Relaxed structures: Hf5Ga2C3

In Hf5Ga2C3, one C atom in 9 (site 2 of 2) was replaced by B, Si or P. All runs used one cell of 30 atoms, in which the atoms and the lattice relaxed.

Hf5Ga2C3 (C2/m), relaxed in HSE06:
{"group": "C2/m", "cell": {"a": 5.694, "b": 3.287, "c": 16.758, "beta": 96.49}, "sites": [["C", "2d", 0, 0.5, 0.5], ["C", "4i", 0.139, 0.5, 0.9167], ["Ga", "4i", 0.0967, 0, 0.2901], ["Hf", "2a", 0, 0, 0], ["Hf", "4i", 0.1914, 0, 0.5746], ["Hf", "4i", 0.2175, 0.5, 0.1533]]}

B substituting for C (site 2 of 2) in Hf5Ga2C3 (C2/m), 1 in 9, relaxed in r2SCAN:
30
Lattice="4.9462 -2.8559 0 4.9461 2.8556 0 1.6486 0.9518 16.6029" pbc="T T T"
C 4.946 -0.952 1.383
C 3.297 1.904 1.383
B 6.595 1.904 1.389
Hf 6.595 -1.868 2.576
Hf 4.915 0.934 2.575
Hf 8.275 0.933 2.576
Ga 3.304 0.003 4.838
Ga 6.589 0 4.838
Ga 4.943 2.851 4.838
Hf 1.649 0.952 7.066
Hf 4.947 0.952 7.067
Hf 8.243 0.952 7.066
C 4.947 -0.952 8.313
C 8.243 -0.951 8.313
C 6.595 1.903 8.312
Hf 3.298 0 9.555
Hf 6.595 -0.001 9.561
Hf 9.891 0 9.558
Ga 1.654 0.932 11.778
Ga 4.936 0.959 11.779
Ga 8.25 0.965 11.779
Hf 3.298 0 14.035
Hf 6.595 0 14.017
Hf 4.946 2.856 14.02
C 4.949 -0.953 15.189
C 8.243 -0.949 15.189
C 6.592 1.901 15.188
Hf 6.579 -1.895 16.588
Hf 8.243 0.934 16.588
Hf 4.962 0.961 16.588

B substituting for C (site 2 of 2) in Hf5Ga2C3 (C2/m), 1 in 9, relaxed in PBEsol:
30
Lattice="4.9085 -2.8342 0.0001 4.9083 2.8338 0.0002 1.6365 0.9449 16.544" pbc="T T T"
C 4.908 -0.945 1.371
C 3.272 1.889 1.371
B 6.545 1.889 1.381
Hf 6.544 -1.85 2.561
Hf 4.874 0.925 2.561
Hf 8.214 0.924 2.562
Ga 3.274 0.001 4.818
Ga 6.54 0.002 4.818
Ga 4.909 2.829 4.818
Hf 1.636 0.945 7.044
Hf 4.909 0.945 7.045
Hf 8.181 0.944 7.044
C 4.909 -0.945 8.283
C 8.181 -0.944 8.284
C 6.544 1.889 8.283
Hf 3.273 0 9.518
Hf 6.545 -0.001 9.522
Hf 9.816 0 9.522
Ga 1.645 0.941 11.74
Ga 4.903 0.94 11.74
Ga 8.18 0.954 11.74
Hf 3.273 0 13.992
Hf 6.545 0 13.976
Hf 4.909 2.834 13.976
C 4.911 -0.946 15.144
C 8.181 -0.942 15.144
C 6.543 1.888 15.145
Hf 6.527 -1.879 16.526
Hf 8.181 0.923 16.526
Hf 4.927 0.955 16.526

B substituting for C (site 2 of 2) in Hf5Ga2C3 (C2/m), 1 in 9, relaxed in HSE06:
30
Lattice="4.9472 -2.8562 0.0001 4.9473 2.8564 0.0001 1.6493 0.952 16.705" pbc="T T T"
C 4.947 -0.952 1.383
C 3.298 1.904 1.383
B 6.596 1.904 1.388
Hf 6.596 -1.869 2.57
Hf 4.917 0.935 2.57
Hf 8.276 0.935 2.57
Ga 3.306 0.004 4.865
Ga 6.595 -0.009 4.866
Ga 9.887 0.004 4.866
Hf 1.649 0.952 7.124
Hf 4.948 0.953 7.124
Hf 8.245 0.952 7.124
C 4.948 -0.952 8.366
C 3.298 1.905 8.366
C 6.596 1.904 8.366
Hf 3.299 0 9.605
Hf 6.596 -0.001 9.608
Hf 9.894 0 9.608
Ga 1.657 0.95 11.854
Ga 4.941 0.946 11.854
Ga 8.246 0.961 11.855
Hf 3.298 0 14.138
Hf 6.596 0 14.123
Hf 4.948 2.856 14.123
C 4.95 -0.954 15.289
C 8.245 -0.949 15.289
C 6.594 1.903 15.29
Hf 6.58 -1.895 16.689
Hf 8.246 0.933 16.689
Hf 4.964 0.961 16.689

Si substituting for C (site 2 of 2) in Hf5Ga2C3 (C2/m), 1 in 9, relaxed in r2SCAN:
30
Lattice="4.9998 -2.886 -0.0004 5.0004 2.887 -0.0008 1.6648 0.9613 16.5893" pbc="T T T"
C 5 -0.961 1.372
C 3.334 1.925 1.372
Si 6.667 1.925 1.445
Hf 6.668 -1.723 2.654
Hf 4.828 0.863 2.654
Hf 8.508 0.864 2.653
Ga 3.256 -0.044 4.873
Ga 6.668 0.086 4.873
Ga 5.075 2.845 4.873
Hf 6.664 -1.92 7.075
Hf 4.996 0.96 7.075
Hf 8.336 0.959 7.074
C 5.001 -0.963 8.313
C 8.332 -0.96 8.313
C 6.664 1.924 8.312
Hf 3.334 0.001 9.543
Hf 6.666 -0.001 9.556
Hf 9.999 0.002 9.555
Ga 1.692 0.939 11.753
Ga 4.976 0.95 11.752
Ga 8.328 0.996 11.752
Hf 3.33 -0.001 14.005
Hf 6.664 -0.001 13.959
Hf 4.997 2.885 13.96
C 5.002 -0.965 15.133
C 8.331 -0.958 15.133
C 6.66 1.921 15.134
Hf 6.587 -1.88 16.513
Hf 8.331 0.872 16.512
Hf 5.076 1.006 16.513

Si substituting for C (site 2 of 2) in Hf5Ga2C3 (C2/m), 1 in 9, relaxed in PBEsol:
30
Lattice="4.9604 -2.8635 -0.0004 4.9607 2.864 -0.0008 1.6516 0.9536 16.5358" pbc="T T T"
C 4.961 -0.954 1.356
C 3.308 1.909 1.356
Si 6.615 1.91 1.445
Hf 6.615 -1.699 2.639
Hf 4.78 0.851 2.639
Hf 8.45 0.851 2.638
Ga 3.23 -0.044 4.857
Ga 6.614 0.087 4.856
Ga 5.035 2.821 4.856
Hf 6.612 -1.905 7.056
Hf 4.955 0.952 7.056
Hf 8.27 0.951 7.056
C 4.961 -0.956 8.287
C 8.267 -0.953 8.287
C 6.612 1.908 8.284
Hf 3.307 0 9.509
Hf 6.613 -0.001 9.519
Hf 9.92 0.001 9.52
Ga 1.679 0.94 11.718
Ga 4.941 0.937 11.717
Ga 8.257 0.984 11.717
Hf 6.611 -0.001 13.923
Hf 4.958 2.862 13.922
Hf 3.304 -0.001 13.964
C 4.96 -0.957 15.093
C 8.266 -0.953 15.093
C 6.61 1.908 15.094
Hf 6.534 -1.866 16.455
Hf 8.265 0.865 16.454
Hf 5.036 0.999 16.455

Si substituting for C (site 2 of 2) in Hf5Ga2C3 (C2/m), 1 in 9, relaxed in HSE06:
30
Lattice="4.9995 -2.8862 -0.0005 4.9998 2.8867 -0.001 1.6642 0.9608 16.6974" pbc="T T T"
C 5 -0.961 1.373
C 3.334 1.925 1.373
Si 6.667 1.925 1.444
Hf 6.668 -1.723 2.649
Hf 4.828 0.863 2.649
Hf 8.507 0.863 2.648
Ga 3.269 -0.037 4.902
Ga 6.665 0.073 4.901
Ga 5.063 2.849 4.901
Hf 6.663 -1.922 7.132
Hf 4.996 0.96 7.132
Hf 8.334 0.959 7.132
C 4.999 -0.964 8.368
C 8.331 -0.961 8.367
C 6.664 1.923 8.365
Hf 3.333 0 9.595
Hf 6.665 -0.002 9.604
Hf 9.997 0.001 9.604
Ga 1.689 0.944 11.833
Ga 4.977 0.949 11.832
Ga 8.328 0.991 11.832
Hf 3.33 -0.002 14.116
Hf 6.663 -0.001 14.073
Hf 4.997 2.885 14.073
C 5 -0.965 15.242
C 8.33 -0.96 15.242
C 6.661 1.921 15.243
Hf 6.586 -1.88 16.62
Hf 8.331 0.871 16.62
Hf 5.076 1.006 16.62

P substituting for C (site 2 of 2) in Hf5Ga2C3 (C2/m), 1 in 9, relaxed in r2SCAN:
30
Lattice="4.9901 -2.8811 -0.0002 4.9902 2.8811 -0.0005 1.6622 0.9595 16.5383" pbc="T T T"
C 4.99 -0.96 1.379
C 3.327 1.921 1.379
P 6.654 1.921 1.414
Hf 8.455 0.882 2.65
Hf 6.655 -1.762 2.651
Hf 4.854 0.882 2.65
Ga 3.261 -0.04 4.849
Ga 6.655 0.079 4.848
Ga 5.055 2.843 4.848
Hf 6.652 -1.917 7.043
Hf 4.987 0.958 7.044
Hf 8.319 0.957 7.044
C 4.991 -0.961 8.28
C 8.316 -0.96 8.28
C 6.652 1.92 8.28
Hf 3.327 0 9.515
Hf 6.653 -0.001 9.523
Hf 4.99 2.881 9.523
Ga 1.678 0.945 11.719
Ga 4.976 0.953 11.718
Ga 8.312 0.98 11.718
Hf 6.652 -0.001 13.924
Hf 4.988 2.88 13.924
Hf 3.325 -0.001 13.955
C 4.99 -0.962 15.1
C 8.316 -0.96 15.1
C 6.651 1.919 15.1
Hf 6.579 -1.879 16.472
Hf 8.316 0.875 16.472
Hf 5.062 1.002 16.472

P substituting for C (site 2 of 2) in Hf5Ga2C3 (C2/m), 1 in 9, relaxed in PBEsol:
30
Lattice="4.952 -2.8586 -0.0002 4.9524 2.8593 -0.0003 1.65 0.9526 16.4839" pbc="T T T"
C 4.952 -0.953 1.366
C 3.302 1.906 1.366
P 6.603 1.907 1.408
Hf 6.604 -1.744 2.632
Hf 4.813 0.873 2.632
Hf 8.394 0.873 2.632
Ga 3.238 -0.037 4.831
Ga 6.604 0.076 4.831
Ga 5.017 2.822 4.831
Hf 6.602 -1.902 7.024
Hf 4.948 0.951 7.024
Hf 8.257 0.95 7.024
C 4.952 -0.953 8.254
C 8.253 -0.952 8.254
C 6.602 1.906 8.252
Hf 3.301 0 9.481
Hf 6.603 0 9.488
Hf 4.952 2.859 9.487
Ga 1.663 0.941 11.683
Ga 4.937 0.946 11.683
Ga 8.252 0.97 11.683
Hf 3.3 -0.001 13.916
Hf 6.602 0 13.888
Hf 4.951 2.858 13.888
C 4.951 -0.953 15.057
C 3.301 1.905 15.057
C 6.602 1.906 15.057
Hf 6.531 -1.865 16.417
Hf 8.253 0.871 16.417
Hf 5.022 0.994 16.417

P substituting for C (site 2 of 2) in Hf5Ga2C3 (C2/m), 1 in 9, relaxed in HSE06:
30
Lattice="4.9897 -2.8808 -0.0003 4.9897 2.8808 -0.0006 1.6618 0.9594 16.6354" pbc="T T T"
C 4.99 -0.96 1.379
C 3.327 1.921 1.379
P 6.653 1.921 1.411
Hf 6.654 -1.762 2.646
Hf 4.853 0.882 2.645
Hf 8.454 0.882 2.646
Ga 3.27 -0.033 4.873
Ga 6.654 0.068 4.872
Ga 5.047 2.848 4.872
Hf 6.651 -1.918 7.095
Hf 4.987 0.958 7.095
Hf 8.317 0.958 7.095
C 4.99 -0.961 8.328
C 8.315 -0.96 8.328
C 6.652 1.92 8.328
Hf 3.327 0 9.561
Hf 6.653 -0.001 9.567
Hf 9.978 0 9.567
Ga 1.675 0.943 11.791
Ga 4.981 0.955 11.791
Ga 8.308 0.979 11.791
Hf 6.651 -0.001 14.026
Hf 4.988 2.88 14.026
Hf 3.325 -0.001 14.056
C 4.989 -0.961 15.198
C 8.315 -0.96 15.197
C 6.65 1.919 15.197
Hf 6.578 -1.879 16.57
Hf 8.315 0.875 16.57
Hf 5.062 1.002 16.57
